Relaxed structures from a DFT study of an adlayer of EtCp on Rh(211)

They can include metastable forms and reference structures, such as a clean host or a free molecule. Learned potentials proposed many of the starting structures, and made any amorphous part.

A slab (C42H54Rh120), relaxed in rev-vdW-DF2 with the first 60 atoms held:
216
Lattice="13.4753 0 0 -2.6951 13.2031 0 0 0 30" pbc="T T F"
Rh 6.738 0 6
Rh -0.27 1.32 6
Rh 6.199 2.641 6
Rh -0.808 3.961 6
Rh 5.66 5.281 6
Rh -1.347 6.601 6
Rh 5.121 7.922 6
Rh -1.887 9.242 6
Rh 4.582 10.562 6
Rh -2.426 11.883 6
Rh 2.156 0.44 6.778
Rh 8.624 1.76 6.778
Rh 1.617 3.081 6.778
Rh 8.085 4.401 6.778
Rh 1.078 5.721 6.778
Rh 7.546 7.042 6.778
Rh 0.539 8.362 6.778
Rh 7.007 9.682 6.778
Rh 0 11.002 6.778
Rh 6.468 12.323 6.778
Rh 11.05 0.88 7.556
Rh 4.043 2.2 7.556
Rh 10.511 3.521 7.556
Rh 3.504 4.841 7.556
Rh 9.972 6.161 7.556
Rh 2.965 7.482 7.556
Rh 9.433 8.802 7.556
Rh 2.426 10.122 7.556
Rh 8.894 11.443 7.556
Rh 1.887 12.763 7.556
Rh 0 0 8.334
Rh 6.468 1.32 8.334
Rh -0.539 2.641 8.334
Rh 5.929 3.961 8.334
Rh -1.078 5.281 8.334
Rh 5.39 6.601 8.334
Rh -1.617 7.922 8.334
Rh 4.851 9.242 8.334
Rh -2.156 10.562 8.334
Rh 4.312 11.883 8.334
Rh 8.894 0.44 9.112
Rh 1.887 1.76 9.112
Rh 8.355 3.081 9.112
Rh 1.347 4.401 9.112
Rh 7.816 5.721 9.112
Rh 0.808 7.042 9.112
Rh 7.277 8.362 9.112
Rh 0.27 9.682 9.112
Rh 6.738 11.002 9.112
Rh -0.269 12.323 9.112
Rh 4.312 0.88 9.89
Rh 10.78 2.2 9.89
Rh 3.773 3.521 9.89
Rh 10.241 4.841 9.89
Rh 3.234 6.161 9.89
Rh 9.702 7.482 9.89
Rh 2.695 8.802 9.89
Rh 9.163 10.122 9.89
Rh 2.156 11.443 9.89
Rh 8.624 12.763 9.89
Rh 6.192 2.637 10.634
Rh 5.651 5.278 10.641
Rh 11.576 9.241 10.647
Rh 4.579 10.555 10.643
Rh 4.034 13.193 10.636
Rh 13.185 1.311 10.65
Rh 12.647 3.969 10.666
Rh 12.109 6.601 10.676
Rh 5.116 7.92 10.65
Rh 11.032 11.882 10.662
Rh 2.113 0.431 11.398
Rh 8.603 1.76 11.421
Rh 1.587 3.092 11.411
Rh 8.082 4.394 11.418
Rh 1.061 5.708 11.428
Rh 7.538 7.035 11.439
Rh 0.51 8.371 11.418
Rh 7.01 9.669 11.427
Rh -0.021 10.986 11.403
Rh 6.47 12.303 11.417
Rh 11.045 0.869 12.19
Rh 4.032 2.214 12.181
Rh 3.502 4.847 12.181
Rh 9.949 6.132 12.243
Rh 2.962 7.487 12.223
Rh 9.438 8.794 12.218
Rh 2.433 10.126 12.188
Rh 8.897 11.446 12.223
Rh 1.888 12.755 12.17
Rh 10.488 3.526 12.251
Rh 5.906 3.952 12.94
Rh 6.453 1.286 12.969
Rh -0.545 2.672 12.953
Rh 5.383 6.588 12.972
Rh 4.82 9.235 12.955
Rh -2.153 10.573 12.999
Rh 4.322 11.88 12.983
Rh 12.365 5.249 13.077
Rh -1.617 7.92 13.091
Rh 13.463 0.047 13.185
Rh 8.865 0.409 13.664
Rh 1.936 1.754 13.68
Rh 7.752 5.661 13.748
Rh 0.847 7.07 13.657
Rh -0.268 12.333 13.66
Rh 8.297 2.993 13.815
Rh 7.208 8.312 13.819
Rh 0.251 9.771 13.839
Rh 6.664 10.985 13.838
Rh 1.366 4.336 13.872
Rh 4.313 0.878 14.381
Rh 10.816 2.144 14.474
Rh 3.806 3.491 14.473
Rh 3.198 6.149 14.465
Rh 9.674 7.481 14.517
Rh 2.634 8.822 14.5
Rh 9.1 10.088 14.484
Rh 2.166 11.512 14.459
Rh 8.593 12.702 14.522
Rh 10.107 4.794 14.855
C -1.041 7.154 15.031
C 0.025 0.903 15.247
H 5.992 2.992 15.402
C 12.166 5.739 15.437
H -0.006 7.472 15.358
H 1.111 1.059 15.475
C 6.976 3.467 15.476
C 12.625 2.067 15.595
H -0.453 5.079 15.572
H 5.199 7.93 15.647
C 5.996 8.675 15.588
C 5.726 10.121 15.596
H 4.725 10.535 15.648
H -0.428 3.061 15.665
C 7.164 4.92 15.656
C 11.386 7.971 15.696
H -1.511 11.771 15.743
H 11.461 9.045 15.82
H 6.32 5.565 15.917
C 10.211 12.937 15.942
C 8.123 2.75 15.961
C 7.35 8.482 16.005
C 0.451 9.96 16.01
C 6.904 10.789 16.039
H 7.235 0.818 16.093
C 1.765 4.2 16.101
C 8.448 5.048 16.339
C 2.151 5.61 16.279
C 1.501 8.959 16.316
C 7.973 9.796 16.31
H 10.592 10.849 16.326
C 1.088 11.266 16.275
H 8.975 0.825 16.404
C 11.56 1.601 16.443
C 2.985 3.404 16.421
H -0.554 9.793 16.401
C -2.378 11.825 16.429
C 9.06 3.76 16.469
H 0.822 3.863 16.543
C 11.149 5.751 16.467
C 10.582 7.111 16.491
H 7.701 7.563 16.471
H 6.883 11.766 16.52
C 11.692 0.167 16.581
C 8.042 1.385 16.588
C 4.066 4.339 16.565
C 3.559 5.7 16.551
H 1.41 6.348 16.563
C 2.73 9.633 16.586
C 2.473 11.078 16.601
H 0.525 12.151 16.576
H 2.366 1.351 16.749
H 1.254 7.999 16.76
H 5.029 4.067 16.998
H 8.666 5.884 16.994
H 4.066 6.538 17.035
H 3.581 9.182 17.101
H 4.021 1.721 17.224
C 2.991 2.124 17.221
H 11.027 2.197 17.181
H 2.948 13.058 17.225
H 9.746 3.515 17.27
H 9.966 7.455 17.325
H 4.325 11.948 17.273
H 8.471 12.815 17.36
C 3.244 12.025 17.471
H 11.794 4.059 17.646
C 8.693 9.922 17.647
H 9.631 9.346 17.659
C 11.409 5.079 17.801
H 8.985 10.967 17.805
C -1.922 12.045 17.877
H -1.382 12.999 17.98
C 7.792 1.491 18.101
H -0.07 5.917 18.123
H -1.249 11.237 18.206
H 6.813 1.952 18.312
H 10.476 5 18.386
H 7.813 0.501 18.576
H 8.562 2.107 18.591
C -1.046 5.875 18.63
H 10.699 12.078 18.569
C 2.52 2.357 18.665
H 1.471 2.693 18.688
H -1.384 6.909 18.798
H 7.546 8.414 18.758
C 7.805 9.482 18.822
H 6.861 10.05 18.833
C 2.963 11.743 18.956
H 3.133 3.128 19.157
H 3.278 10.725 19.233
H 1.885 11.828 19.168
H 2.592 1.432 19.259
H -0.893 5.402 19.612
H 3.494 12.453 19.607
H 8.315 9.651 19.783

A slab (C49H63Rh120), relaxed in rev-vdW-DF2 with the first 60 atoms held:
232
Lattice="13.4753 0 0 -2.6951 13.2031 0 0 0 30" pbc="T T F"
Rh 6.738 0 6
Rh -0.27 1.32 6
Rh 6.199 2.641 6
Rh -0.808 3.961 6
Rh 5.66 5.281 6
Rh -1.347 6.601 6
Rh 5.121 7.922 6
Rh -1.887 9.242 6
Rh 4.582 10.562 6
Rh -2.426 11.883 6
Rh 2.156 0.44 6.778
Rh 8.624 1.76 6.778
Rh 1.617 3.081 6.778
Rh 8.085 4.401 6.778
Rh 1.078 5.721 6.778
Rh 7.546 7.042 6.778
Rh 0.539 8.362 6.778
Rh 7.007 9.682 6.778
Rh 0 11.002 6.778
Rh 6.468 12.323 6.778
Rh 11.05 0.88 7.556
Rh 4.043 2.2 7.556
Rh 10.511 3.521 7.556
Rh 3.504 4.841 7.556
Rh 9.972 6.161 7.556
Rh 2.965 7.482 7.556
Rh 9.433 8.802 7.556
Rh 2.426 10.122 7.556
Rh 8.894 11.443 7.556
Rh 1.887 12.763 7.556
Rh 0 0 8.334
Rh 6.468 1.32 8.334
Rh -0.539 2.641 8.334
Rh 5.929 3.961 8.334
Rh -1.078 5.281 8.334
Rh 5.39 6.601 8.334
Rh -1.617 7.922 8.334
Rh 4.851 9.242 8.334
Rh -2.156 10.562 8.334
Rh 4.312 11.883 8.334
Rh 8.894 0.44 9.112
Rh 1.887 1.76 9.112
Rh 8.355 3.081 9.112
Rh 1.347 4.401 9.112
Rh 7.816 5.721 9.112
Rh 0.808 7.042 9.112
Rh 7.277 8.362 9.112
Rh 0.27 9.682 9.112
Rh 6.738 11.002 9.112
Rh -0.269 12.323 9.112
Rh 4.312 0.88 9.89
Rh 10.78 2.2 9.89
Rh 3.773 3.521 9.89
Rh 10.241 4.841 9.89
Rh 3.234 6.161 9.89
Rh 9.702 7.482 9.89
Rh 2.695 8.802 9.89
Rh 9.163 10.122 9.89
Rh 2.156 11.443 9.89
Rh 8.624 12.763 9.89
Rh 6.735 0.006 10.633
Rh 6.194 2.638 10.635
Rh 5.113 7.915 10.642
Rh 4.56 10.56 10.634
Rh 11.037 11.886 10.646
Rh 13.187 1.324 10.653
Rh 12.645 3.963 10.681
Rh 5.648 5.275 10.652
Rh 12.119 6.595 10.685
Rh 11.564 9.245 10.658
Rh 2.134 0.447 11.416
Rh 8.609 1.763 11.419
Rh 1.603 3.063 11.42
Rh 8.082 4.382 11.418
Rh 1.039 5.705 11.408
Rh 7.521 7.016 11.415
Rh 0.5 8.376 11.386
Rh 6.972 9.684 11.4
Rh -0.026 11.024 11.415
Rh 6.45 12.305 11.41
Rh 11.041 0.876 12.208
Rh 4.018 2.215 12.225
Rh 10.534 3.53 12.247
Rh 3.504 4.826 12.174
Rh 9.997 6.1 12.237
Rh 2.946 7.507 12.182
Rh 9.428 8.81 12.184
Rh 2.408 10.157 12.203
Rh 8.883 11.421 12.183
Rh 1.857 12.783 12.213
Rh 13.47 0.001 12.996
Rh 6.462 1.308 12.983
Rh -0.546 2.679 12.989
Rh 5.94 3.914 12.961
Rh 4.796 9.234 12.958
Rh 11.304 10.577 12.974
Rh 4.31 11.887 12.977
Rh 5.33 6.616 13.114
Rh 11.833 7.988 13.138
Rh -1.076 5.303 13.369
Rh 8.85 0.401 13.639
Rh 7.227 8.333 13.631
Rh 1.353 4.374 13.696
Rh 7.719 5.649 13.747
Rh 0.792 7.089 13.678
Rh 0.31 9.751 13.689
Rh 8.314 3.037 13.789
Rh 6.621 10.944 13.818
Rh 1.899 1.794 13.897
Rh -0.273 12.354 13.896
Rh 3.073 6.148 14.381
Rh 9.553 7.437 14.371
Rh 4.452 0.946 14.466
Rh 10.724 2.117 14.491
Rh 2.692 8.811 14.498
Rh 9.026 10.043 14.519
Rh 2.227 11.505 14.471
Rh 8.491 12.666 14.534
Rh 3.92 3.608 14.575
Rh 10.146 4.809 14.702
C 10.636 13.123 15.063
C 5.463 6.637 15.326
C -1.264 8.216 15.273
C 0.39 1.261 15.365
C 6.421 5.511 15.389
C -0.225 7.173 15.449
C -1.774 12.164 15.443
H -1.016 9.256 15.547
H -0.292 2.087 15.555
C -0.941 5.879 15.603
H 5.837 7.637 15.553
H -2.011 11.128 15.692
C 5.595 4.328 15.807
C 10.95 7.681 15.822
H 5.468 9.423 15.836
C 6.374 10.025 15.803
H 9.709 12.968 15.758
C 8.398 2.722 15.907
H 0.827 4.712 15.917
C 6.362 11.448 15.911
C 1.664 1.143 15.993
C 4.238 6.216 16.03
C 11.137 6.232 16.023
H 5.449 12.031 16.042
C -0.675 12.901 15.973
C 9.392 1.661 16.143
H 7.365 2.445 16.112
H 7.234 5.719 16.108
H 6.083 3.449 16.203
H 0.571 7.389 16.182
C 7.713 9.542 16.207
H 3.288 10.156 16.205
H 9.052 0.64 16.276
H -0.675 3.857 16.283
C 7.693 11.895 16.348
C 9.019 3.97 16.393
C -0.18 4.828 16.383
C 4.394 4.816 16.429
C 4.942 0.62 16.586
H 3.918 0.994 16.612
H 10.431 8.248 16.607
H 7.874 8.53 16.591
H 0.618 9.876 16.606
C 8.509 10.681 16.581
H 1.717 11.636 16.577
C 2.52 12.39 16.619
C 10.597 2.229 16.701
H 3.711 6.909 16.694
C 2.795 9.279 16.666
H 0.034 12.472 16.678
C 10.349 3.647 16.78
H 8.463 4.787 16.847
H 3.038 2.488 16.948
H 1.37 2.947 17.048
H 10.79 5.922 17.011
C 2.037 2.079 17.108
H 7.754 12.69 17.096
C 1.429 9.394 17.151
H 11.949 0.648 17.366
H 10.98 4.26 17.414
C 5.881 1.232 17.471
H 12.566 2.279 17.512
C 3.612 12.2 17.499
C 11.656 1.671 17.629
H 10.268 9.868 17.559
H 10.16 11.624 17.583
C 9.557 10.702 17.664
H 5.887 2.281 17.758
C 3.988 4.462 17.843
H 4.608 8.51 17.792
C 3.527 8.644 17.756
H 4.032 11.242 17.8
C 0.02 5.195 17.863
C 6.697 0.246 18.036
H 4.087 3.388 18.039
H 2.935 4.737 18.023
H 0.672 6.075 17.971
H 0.483 4.362 18.417
H -0.934 5.431 18.363
C 1.318 8.795 18.39
C 1.94 1.432 18.496
H 2.701 0.648 18.633
H 8.726 0.17 18.689
H 0.952 0.971 18.653
H 5.95 4.908 18.695
H 4.823 6.288 18.733
H -0.709 8.144 18.682
H -0.758 10.66 18.669
C 4.897 5.198 18.843
C 2.639 8.348 18.77
H 8.056 2.592 18.908
C 7.735 0.44 19.099
C 11.264 1.715 19.113
C 8.91 10.643 19.058
C 0.071 8.715 19.222
H 8.352 9.704 19.192
H 8.203 11.475 19.202
H 10.439 1.027 19.337
H 2.092 2.186 19.284
H 10.951 2.725 19.416
C -0.49 10.1 19.579
H 12.123 1.425 19.737
C 7.778 1.854 19.677
H 2.885 7.883 19.727
H 9.674 10.706 19.847
H 4.617 4.939 19.876
H 4.856 12.914 19.908
H 6.794 2.141 20.078
H 0.279 8.151 20.146
H 0.259 10.695 20.124
H -1.392 10.018 20.205
H 8.509 1.929 20.493

A slab (C49H63Rh120), relaxed in rev-vdW-DF2 with the first 60 atoms held:
232
Lattice="13.4753 0 0 -2.6951 13.2031 0 0 0 30" pbc="T T F"
Rh 6.738 0 6
Rh -0.27 1.32 6
Rh 6.199 2.641 6
Rh -0.808 3.961 6
Rh 5.66 5.281 6
Rh -1.347 6.601 6
Rh 5.121 7.922 6
Rh -1.887 9.242 6
Rh 4.582 10.562 6
Rh -2.426 11.883 6
Rh 2.156 0.44 6.778
Rh 8.624 1.76 6.778
Rh 1.617 3.081 6.778
Rh 8.085 4.401 6.778
Rh 1.078 5.721 6.778
Rh 7.546 7.042 6.778
Rh 0.539 8.362 6.778
Rh 7.007 9.682 6.778
Rh 0 11.002 6.778
Rh 6.468 12.323 6.778
Rh 11.05 0.88 7.556
Rh 4.043 2.2 7.556
Rh 10.511 3.521 7.556
Rh 3.504 4.841 7.556
Rh 9.972 6.161 7.556
Rh 2.965 7.482 7.556
Rh 9.433 8.802 7.556
Rh 2.426 10.122 7.556
Rh 8.894 11.443 7.556
Rh 1.887 12.763 7.556
Rh 0 0 8.334
Rh 6.468 1.32 8.334
Rh -0.539 2.641 8.334
Rh 5.929 3.961 8.334
Rh -1.078 5.281 8.334
Rh 5.39 6.601 8.334
Rh -1.617 7.922 8.334
Rh 4.851 9.242 8.334
Rh -2.156 10.562 8.334
Rh 4.312 11.883 8.334
Rh 8.894 0.44 9.112
Rh 1.887 1.76 9.112
Rh 8.355 3.081 9.112
Rh 1.347 4.401 9.112
Rh 7.816 5.721 9.112
Rh 0.808 7.042 9.112
Rh 7.277 8.362 9.112
Rh 0.27 9.682 9.112
Rh 6.738 11.002 9.112
Rh -0.269 12.323 9.112
Rh 4.312 0.88 9.89
Rh 10.78 2.2 9.89
Rh 3.773 3.521 9.89
Rh 10.241 4.841 9.89
Rh 3.234 6.161 9.89
Rh 9.702 7.482 9.89
Rh 2.695 8.802 9.89
Rh 9.163 10.122 9.89
Rh 2.156 11.443 9.89
Rh 8.624 12.763 9.89
Rh 6.734 0.001 10.636
Rh 6.19 2.639 10.637
Rh 4.556 10.555 10.642
Rh 11.04 11.884 10.649
Rh 13.189 1.316 10.658
Rh 12.651 3.952 10.663
Rh 5.635 5.282 10.656
Rh 12.111 6.599 10.67
Rh 5.104 7.908 10.656
Rh 11.572 9.248 10.654
Rh 2.138 0.448 11.426
Rh 8.607 1.758 11.409
Rh 1.605 3.058 11.429
Rh 8.076 4.389 11.394
Rh 1.064 5.71 11.397
Rh 7.514 7.027 11.41
Rh 0.506 8.362 11.406
Rh 6.973 9.681 11.398
Rh -0.019 11.023 11.422
Rh 6.446 12.302 11.418
Rh 11.04 0.874 12.216
Rh 4.024 2.222 12.248
Rh 10.528 3.526 12.227
Rh 3.494 4.839 12.194
Rh 10.002 6.118 12.208
Rh 2.937 7.503 12.215
Rh 9.432 8.818 12.189
Rh 2.414 10.139 12.21
Rh 8.884 11.427 12.183
Rh 1.865 12.787 12.22
Rh 6.478 1.32 12.985
Rh 12.912 2.652 12.997
Rh 5.949 3.932 12.968
Rh -1.075 5.265 13.023
Rh 4.802 9.211 12.97
Rh 11.312 10.569 12.974
Rh 4.306 11.875 12.988
Rh 10.772 13.199 13.011
Rh 11.838 7.973 13.134
Rh 5.389 6.547 13.191
Rh 8.853 0.407 13.642
Rh 7.227 8.335 13.642
Rh 8.363 3.09 13.732
Rh 1.33 4.372 13.688
Rh 7.852 5.689 13.665
Rh 0.746 7.005 13.72
Rh 0.306 9.743 13.685
Rh 6.639 10.942 13.794
Rh 1.886 1.801 13.918
Rh -0.277 12.359 13.895
Rh 3.085 6.165 14.442
Rh 9.584 7.46 14.373
Rh 4.458 0.938 14.476
Rh 10.698 2.137 14.507
Rh 2.596 8.791 14.527
Rh 9.052 10.063 14.511
Rh 2.232 11.502 14.48
Rh 8.485 12.681 14.545
Rh 3.885 3.608 14.592
Rh 10.322 4.861 14.81
C 10.631 13.166 15.091
C 5.633 6.077 15.303
C -1.328 8.159 15.272
C 0.39 1.302 15.402
C -0.38 7.045 15.486
H -0.98 9.183 15.474
C -1.773 12.2 15.452
H -0.287 2.13 15.615
H 6.638 6.49 15.552
C 5.433 4.645 15.697
H -2.007 11.162 15.693
C 8.23 2.805 15.809
H 5.615 9.242 15.818
C 6.464 9.922 15.795
H 9.699 13.024 15.784
H 7.182 2.534 15.934
H 6.304 4.021 15.851
C 4.477 6.784 15.89
C 10.874 7.779 15.912
C 6.342 11.345 15.877
C 1.672 1.169 16.016
C -1.149 5.909 16.012
H 5.393 11.863 16.004
C -0.665 12.934 15.971
C 9.233 1.766 16.099
H 0.597 4.725 16.119
H 0.515 7.265 16.098
H 4.49 7.85 16.1
H 8.917 0.734 16.242
C 7.819 9.546 16.235
C 8.8 4.076 16.284
C 11.004 6.381 16.333
H 2.893 9.834 16.289
C 7.633 11.892 16.323
H 4.227 1.075 16.523
C 3.61 5.831 16.522
H 0.232 10.21 16.545
C 5.163 0.488 16.593
H 12.617 3.847 16.567
C 4.295 4.54 16.577
H 8.197 4.928 16.6
H 10.382 8.484 16.589
H 8.041 8.553 16.634
C 8.527 10.745 16.592
C 2.507 12.228 16.563
C 10.402 2.369 16.685
C -0.361 4.814 16.673
C 2.189 9.089 16.736
H 1.585 11.641 16.67
H 0.048 12.516 16.678
C 10.121 3.8 16.754
H 1.567 3.009 17.071
H 7.617 12.705 17.052
C 2.039 2.023 17.191
H 3.11 2.209 17.216
H 2.802 6.093 17.206
H 10.448 6.092 17.223
C 0.882 9.582 17.153
C 3.583 11.843 17.432
H 11.508 0.714 17.539
C 6.196 0.911 17.455
H 12.376 2.228 17.526
H 10.637 4.383 17.509
H 10.164 11.797 17.507
H 10.333 10.048 17.559
C 9.596 10.861 17.646
C 11.378 1.793 17.686
H 6.424 1.935 17.748
H 3.839 10.82 17.695
H 4.694 2.858 17.917
C 2.704 8.39 17.912
C 4.383 3.908 17.951
H 3.708 7.99 18.027
C 4.166 12.979 17.987
C -0.073 5.116 18.151
H 0.462 6.072 18.265
H 3.396 3.942 18.44
H 6.403 4.633 18.39
C 0.607 9.176 18.44
H 8.909 0.048 18.547
H 0.557 1.106 18.529
C 1.625 1.373 18.521
H 0.544 4.321 18.599
H 2.202 0.454 18.71
H -1.004 5.186 18.737
H 11.634 7.806 18.682
H -1.205 10.261 18.694
C 5.39 4.685 18.818
H 5.111 5.747 18.898
C 1.757 8.432 18.91
C 5.249 12.998 19.023
C 10.976 2.07 19.145
C 9.005 10.85 19.064
H 5.705 10.865 19.114
C -0.608 9.515 19.247
H 8.306 11.687 19.208
H 8.454 9.917 19.257
H 9.96 1.712 19.36
H 1.81 2.059 19.362
H 11.005 3.146 19.371
C -1.486 8.305 19.596
H 7.744 0.62 19.731
H 11.671 1.568 19.834
H 5.428 4.264 19.834
H 9.803 10.94 19.816
C 5.4 11.682 19.786
H 1.875 8.026 19.917
H -0.918 7.563 20.178
H 11.113 8.604 20.192
H -0.296 10.008 20.187
H 4.449 11.388 20.255
H 6.162 11.768 20.574

A slab (C49H63Rh120), relaxed in rev-vdW-DF2 with the first 60 atoms held:
232
Lattice="13.4753 0 0 -2.6951 13.2031 0 0 0 30" pbc="T T F"
Rh 6.738 0 6
Rh -0.27 1.32 6
Rh 6.199 2.641 6
Rh -0.808 3.961 6
Rh 5.66 5.281 6
Rh -1.347 6.601 6
Rh 5.121 7.922 6
Rh -1.887 9.242 6
Rh 4.582 10.562 6
Rh -2.426 11.883 6
Rh 2.156 0.44 6.778
Rh 8.624 1.76 6.778
Rh 1.617 3.081 6.778
Rh 8.085 4.401 6.778
Rh 1.078 5.721 6.778
Rh 7.546 7.042 6.778
Rh 0.539 8.362 6.778
Rh 7.007 9.682 6.778
Rh 0 11.002 6.778
Rh 6.468 12.323 6.778
Rh 11.05 0.88 7.556
Rh 4.043 2.2 7.556
Rh 10.511 3.521 7.556
Rh 3.504 4.841 7.556
Rh 9.972 6.161 7.556
Rh 2.965 7.482 7.556
Rh 9.433 8.802 7.556
Rh 2.426 10.122 7.556
Rh 8.894 11.443 7.556
Rh 1.887 12.763 7.556
Rh 0 0 8.334
Rh 6.468 1.32 8.334
Rh -0.539 2.641 8.334
Rh 5.929 3.961 8.334
Rh -1.078 5.281 8.334
Rh 5.39 6.601 8.334
Rh -1.617 7.922 8.334
Rh 4.851 9.242 8.334
Rh -2.156 10.562 8.334
Rh 4.312 11.883 8.334
Rh 8.894 0.44 9.112
Rh 1.887 1.76 9.112
Rh 8.355 3.081 9.112
Rh 1.347 4.401 9.112
Rh 7.816 5.721 9.112
Rh 0.808 7.042 9.112
Rh 7.277 8.362 9.112
Rh 0.27 9.682 9.112
Rh 6.738 11.002 9.112
Rh -0.269 12.323 9.112
Rh 4.312 0.88 9.89
Rh 10.78 2.2 9.89
Rh 3.773 3.521 9.89
Rh 10.241 4.841 9.89
Rh 3.234 6.161 9.89
Rh 9.702 7.482 9.89
Rh 2.695 8.802 9.89
Rh 9.163 10.122 9.89
Rh 2.156 11.443 9.89
Rh 8.624 12.763 9.89
Rh 6.735 0.006 10.633
Rh 6.194 2.638 10.636
Rh 5.113 7.915 10.642
Rh 4.56 10.56 10.634
Rh 11.037 11.886 10.646
Rh 13.187 1.324 10.653
Rh 12.645 3.963 10.68
Rh 5.648 5.275 10.652
Rh 12.119 6.595 10.685
Rh 11.564 9.245 10.658
Rh 2.134 0.447 11.417
Rh 8.608 1.763 11.418
Rh 1.603 3.063 11.42
Rh 8.081 4.383 11.418
Rh 1.039 5.705 11.408
Rh 7.521 7.017 11.414
Rh 0.5 8.376 11.386
Rh 6.972 9.684 11.399
Rh -0.025 11.025 11.416
Rh 6.449 12.305 11.41
Rh 11.042 0.876 12.207
Rh 4.018 2.213 12.228
Rh 10.534 3.53 12.246
Rh 3.504 4.826 12.175
Rh 9.997 6.1 12.236
Rh 2.945 7.507 12.182
Rh 9.428 8.81 12.183
Rh 2.408 10.157 12.203
Rh 8.883 11.421 12.182
Rh 1.857 12.784 12.215
Rh 13.47 0.002 12.997
Rh 6.463 1.307 12.983
Rh -0.545 2.68 12.988
Rh 5.939 3.914 12.962
Rh 4.798 9.234 12.957
Rh 11.304 10.578 12.974
Rh 4.309 11.886 12.979
Rh 5.33 6.616 13.113
Rh 11.833 7.989 13.137
Rh -1.077 5.303 13.37
Rh 8.851 0.402 13.638
Rh 7.227 8.333 13.63
Rh 1.353 4.375 13.696
Rh 7.718 5.65 13.748
Rh 0.791 7.088 13.678
Rh 0.31 9.753 13.69
Rh 8.315 3.037 13.785
Rh 6.625 10.944 13.812
Rh 1.897 1.796 13.899
Rh -0.274 12.356 13.898
Rh 3.072 6.147 14.382
Rh 9.553 7.437 14.371
Rh 4.45 0.946 14.47
Rh 10.726 2.118 14.489
Rh 2.692 8.81 14.494
Rh 9.029 10.043 14.519
Rh 2.225 11.507 14.475
Rh 8.495 12.666 14.531
Rh 3.919 3.609 14.576
Rh 10.145 4.809 14.704
C 10.635 13.127 15.065
C 5.453 6.635 15.329
C -1.265 8.218 15.271
C 0.386 1.266 15.368
C 6.417 5.514 15.387
C -0.226 7.174 15.449
C -1.774 12.17 15.446
H -1.017 9.258 15.545
H -0.298 2.09 15.56
C -0.942 5.881 15.603
H 5.822 7.638 15.554
H -2.009 11.134 15.696
C 5.599 4.327 15.805
C 10.949 7.683 15.821
H 5.47 9.429 15.831
C 6.378 10.027 15.799
H 9.708 12.972 15.759
C 8.397 2.718 15.901
H 0.825 4.712 15.919
C 6.372 11.45 15.903
C 1.66 1.15 15.995
C 4.233 6.207 16.037
C 11.136 6.234 16.023
H 5.462 12.037 16.027
C -0.676 12.91 15.976
C 9.394 1.661 16.138
H 7.365 2.437 16.101
H 7.231 5.726 16.105
H 6.091 3.449 16.198
H 0.57 7.391 16.182
C 7.715 9.54 16.206
H 3.255 10.138 16.181
H 9.057 0.639 16.275
H -0.677 3.86 16.29
C 7.701 11.893 16.345
C 9.012 3.968 16.39
C -0.181 4.831 16.385
C 4.397 4.807 16.431
C 4.941 0.618 16.609
H 3.928 1.018 16.635
H 10.431 8.25 16.607
H 7.873 8.528 16.59
H 0.598 9.861 16.624
C 8.513 10.678 16.581
H 1.69 11.643 16.61
C 2.506 12.383 16.604
C 10.596 2.232 16.699
H 3.703 6.896 16.701
C 2.773 9.262 16.66
H 0.033 12.484 16.682
C 10.343 3.651 16.777
H 8.453 4.782 16.844
H 3.03 2.496 16.958
H 1.361 2.954 17.049
H 10.79 5.925 17.012
C 2.029 2.086 17.112
H 7.762 12.69 17.09
C 1.416 9.386 17.165
H 11.941 0.654 17.386
H 10.969 4.263 17.415
C 3.637 12.173 17.437
C 5.921 1.207 17.459
H 12.552 2.287 17.541
C 11.641 1.678 17.643
H 10.265 9.86 17.567
H 10.165 11.617 17.586
C 3.524 8.647 17.75
C 9.558 10.698 17.668
H 4.066 11.208 17.7
H 5.962 2.251 17.765
C 4.001 4.444 17.846
H 4.606 8.512 17.77
C 0.021 5.203 17.865
C 6.76 0.203 17.964
H 4.12 3.371 18.037
H 2.945 4.701 18.032
H 0.672 6.085 17.969
H 0.486 4.373 18.42
H -0.933 5.438 18.365
C 1.326 8.813 18.418
C 1.924 1.439 18.499
H 2.682 0.653 18.64
H -0.811 10.621 18.595
H 0.934 0.981 18.653
H 5.96 4.923 18.689
H 4.807 6.281 18.74
H 6.012 12.955 18.711
C 4.902 5.192 18.845
H -0.673 8.115 18.792
C 2.653 8.37 18.784
C 7.842 0.383 18.981
H 8.19 1.429 18.966
C 11.219 1.724 19.12
C 8.906 10.646 19.06
H 8.338 9.712 19.192
H 8.207 11.484 19.202
H 10.39 1.036 19.328
H 2.075 2.193 19.288
C 0.094 8.751 19.274
H 10.898 2.736 19.412
C -0.511 10.138 19.538
H 2.915 7.925 19.745
H 12.066 1.44 19.763
H 4.633 4.923 19.878
H 9.668 10.702 19.851
H 0.224 10.796 20.027
H 0.336 8.264 20.233
H -1.4 10.071 20.183
C 7.381 0.01 20.398
H 4.355 12.164 20.434
H 6.533 0.638 20.708
H 8.193 0.141 21.129
